Relaxed surfaces of InAsY3Te2Sb (R3m)

Miller indices refer to the conventional cell with roughly a = 4.3 Å, c = 45.0 Å. A slab's termination, or an adsorbate's site, needn't be the most stable one. Unless it was free, the lattice is the bulk crystal's, which may come from another functional.

A (0001) slab (2 As, 2 In, 2 Sb, 4 Te and 6 Y atoms), relaxed in r2SCAN with the first 6 atoms held:
16
Lattice="4.3046 0 0 0 7.4559 0 0 0 30.3484" pbc="T T F"
As 0 0 13.342
As 2.152 3.728 13.342
Y 2.152 1.243 14.961
Y 0 4.971 14.961
Sb 0 2.485 16.799
Sb 2.152 6.213 16.799
In 0 7.365 8.013
Te 2.152 1.259 9.878
Te 0 4.942 9.912
Y 0 2.492 11.738
Y 2.152 6.208 11.686
Y 0 7.447 18.61
Y 2.152 3.736 18.665
Te 0 5.001 20.432
Te 2.152 1.225 20.455
In 0 2.572 22.326

A (01-18) slab (4 As, 4 In, 4 Sb, 8 Te and 12 Y atoms), relaxed in r2SCAN with the first 16 atoms held:
32
Lattice="4.3046 0 0 0 18.0355 0 0 0 25.0442" pbc="T T F"
Y 0 0.925 10.797
Te 2.152 3.124 10.76
Sb 2.152 16.754 10.828
Y 0 14.535 10.852
In 0 5.696 10.97
As 2.152 12.5 10.997
Y 0 10.47 11.145
Te 2.152 8.258 11.173
Te 0 1.069 13.871
Sb 0 14.699 13.939
Y 2.152 16.906 13.907
Y 2.152 12.481 13.963
In 2.152 3.641 14.08
As 0 10.445 14.107
Te 0 6.203 14.284
Y 2.152 8.415 14.255
Sb 0 0.752 7.587
Te 0 5.121 7.551
Y 2.152 2.976 7.792
In 2.152 7.658 7.821
As 0 14.549 7.923
Y 2.152 16.582 7.872
Te 0 10.41 8.014
Y 2.152 12.574 8.178
Y 0 10.419 16.949
Y 0 14.746 16.914
Te 2.152 16.918 17.028
In 0 1.703 17.239
Y 0 6.416 17.216
As 2.152 8.446 17.178
Sb 2.152 12.597 17.193
Te 2.152 4.267 17.529

A (0 1 -1 11) slab (8 As, 8 In, 8 Sb, 16 Te and 24 Y atoms), relaxed in r2SCAN with the first 26 atoms held:
64
Lattice="8.6093 0 0 2.1523 20.3297 0 0 0 26.3379" pbc="T T F"
Y 2.152 2.175 11.313
Y 6.457 2.175 11.313
As 4.305 4.204 11.477
As 8.609 4.204 11.477
Y 2.152 6.237 11.646
Y 6.457 6.237 11.646
Sb 4.305 8.433 11.962
Sb 8.609 8.433 11.962
Y 2.152 10.619 12.268
Y 6.457 10.619 12.268
Te 4.305 12.798 12.569
Te 8.609 12.798 12.569
In 2.152 15.307 13.169
In 6.457 15.307 13.169
Te 4.305 17.808 13.762
Te 8.609 17.808 13.762
Y 2.152 19.998 14.072
Y 6.457 19.998 14.072
As 2.152 1.697 14.237
As 6.457 1.697 14.237
Y 4.305 3.731 14.405
Y 8.609 3.731 14.405
Sb 2.152 5.927 14.721
Sb 6.457 5.927 14.721
Y 4.305 8.112 15.028
Y 8.609 8.112 15.028
In 8.61 0.393 7.852
Te 2.153 2.624 8.191
Te 6.456 2.622 8.193
Y 4.305 4.736 8.708
Y 8.608 4.718 8.705
As 6.451 6.708 8.748
As 2.159 6.708 8.755
Y 4.304 8.724 9.018
Y 8.61 8.714 9.017
Sb 2.151 10.942 9.041
Sb 6.459 10.939 9.076
Y 4.299 13.09 9.612
Y 8.615 13.091 9.613
Te 6.457 15.248 9.616
Te 2.153 15.259 9.691
In 4.346 17.647 10.275
In 8.566 17.65 10.279
Te 4.305 0.025 11.028
Te 8.609 0.009 11.001
Te 2.152 10.259 15.288
Te 6.457 10.277 15.322
In 4.263 13.082 16.076
In 8.651 13.084 16.077
Y 4.31 17.604 16.704
Y 8.604 17.606 16.704
Te 6.457 15.429 16.77
Te 2.152 15.446 16.853
Y 2.152 1.241 17.034
Y 6.457 1.247 17.036
As 2.152 19.593 16.954
As 6.458 19.591 16.979
Sb 4.301 3.341 17.616
Sb 8.613 3.34 17.627
Y 2.152 5.483 17.66
Y 6.458 5.501 17.663
Te 4.303 7.606 18.128
Te 8.612 7.608 18.126
In 6.456 9.835 18.479

A (01-12) slab (3 As, 3 In, 3 Sb, 6 Te and 9 Y atoms), relaxed in r2SCAN with the first 10 atoms held:
24
Lattice="4.3046 0 0 0 15.2523 0 0 0 28.2954" pbc="T T F"
Y 0 9.598 12.258
Y 2.152 2.595 12.361
Sb 2.152 7.596 13.187
Te 0 0.587 13.289
Y 0 5.58 14.114
In 2.152 13.417 14.149
Te 0 10.984 15.006
As 2.152 3.781 15.076
Y 2.152 8.991 15.937
Y 0 1.987 16.039
Te 0 11.563 7.234
Y 2.152 9.992 8.611
Sb 0 7.959 9.471
In 0 13.43 9.553
Y 2.152 6.142 10.593
Te 2.152 11.586 11.2
As 0 4.299 11.456
Sb 0 7.137 16.983
Te 2.152 15.182 17.042
Y 2.152 5.036 17.613
As 0 3.381 18.583
In 0 13.407 18.768
Y 2.152 1.614 19.555
Te 0 0.118 21.018

A (01-15) slab (6 As, 6 In, 6 Sb, 12 Te and 18 Y atoms), relaxed in r2SCAN with the first 22 atoms held:
48
Lattice="8.6093 0 0 2.1523 16.2806 0 0 0 25.6373" pbc="T T F"
Te 4.305 1.119 10.806
Te 8.609 1.119 10.806
In 4.305 14.846 11.096
In 8.609 14.846 11.096
Te 2.152 12.282 11.382
Te 6.457 12.282 11.382
Y 4.305 10.13 11.837
Y 8.609 10.13 11.837
Sb 2.152 7.97 12.29
Sb 6.457 7.97 12.29
Y 4.305 5.797 12.737
Y 8.609 5.797 12.737
As 2.152 3.827 13.268
As 6.457 3.827 13.268
Y 4.305 1.862 13.801
Y 8.609 1.862 13.801
Te 4.305 15.977 14.252
Te 8.609 15.977 14.252
In 2.152 13.423 14.542
In 6.457 13.423 14.542
Te 4.305 10.859 14.827
Te 8.609 10.859 14.827
In 2.148 15.562 7.304
Te 4.306 13.49 7.798
Te 8.609 13.479 7.78
Y 2.153 11.509 8.493
Y 6.456 11.484 8.502
Sb 4.31 9.267 8.735
Sb 8.604 9.269 8.74
Y 2.151 7.194 9.429
Y 6.458 7.185 9.432
As 4.304 5.192 9.884
As 8.61 5.187 9.885
Y 2.159 3.318 10.506
Y 6.45 3.317 10.506
Y 2.158 8.651 15.182
Y 6.451 8.652 15.181
Sb 4.306 6.611 15.87
Sb 8.608 6.617 15.871
Y 2.151 4.42 16.046
Y 6.458 4.41 16.049
As 4.297 2.559 16.634
As 8.617 2.558 16.628
Y 2.153 0.582 17.078
Y 6.455 0.563 17.092
Te 2.151 14.923 17.928
Te 6.458 14.903 17.897
In 8.617 12.831 18.364

A (0 1 -1 11) slab (4 As, 4 In, 4 Sb, 8 Te and 12 Y atoms), relaxed in r2SCAN with the first 14 atoms held:
32
Lattice="4.3046 0 0 2.1523 20.3297 0 0 0 25.7376" pbc="T T F"
Te 2.152 20.315 11.003
Y 2.152 2.175 11.313
As 4.305 4.204 11.477
Y 2.152 6.237 11.646
Sb 4.305 8.433 11.962
Y 2.152 10.619 12.268
Te 4.305 12.798 12.569
In 2.152 15.307 13.169
Te 4.305 17.808 13.762
Y 2.152 19.998 14.072
As 2.152 1.697 14.237
Y 4.305 3.731 14.405
Sb 2.152 5.927 14.721
Y 4.305 8.112 15.028
In 4.305 0.231 7.931
Te 2.152 2.562 8.142
Y 4.305 4.741 8.729
As 2.152 6.655 8.723
Y 4.305 8.697 9.023
Sb 2.152 10.891 9.023
Te 2.152 15.179 9.46
Y 4.305 13.018 9.589
In 4.305 17.416 10.237
Te 2.152 10.278 15.264
In 4.305 12.858 16.033
Te 2.152 15.378 16.623
Y 4.305 17.55 16.682
As 2.152 19.547 16.94
Y 2.152 1.226 17.044
Sb 4.305 3.312 17.582
Y 2.152 5.528 17.684
Te 4.305 7.583 18.055
